Relaxed crystal structures

NbRuSb (F-43m), relaxed in r2SCAN:
{"group": "F-43m", "cell": {"a": 6.162}, "sites": [["Nb", "4a", 0, 0, 0], ["Sb", "4b", 0.5, 0.5, 0.5], ["Ru", "4c", 0.25, 0.25, 0.25]]}
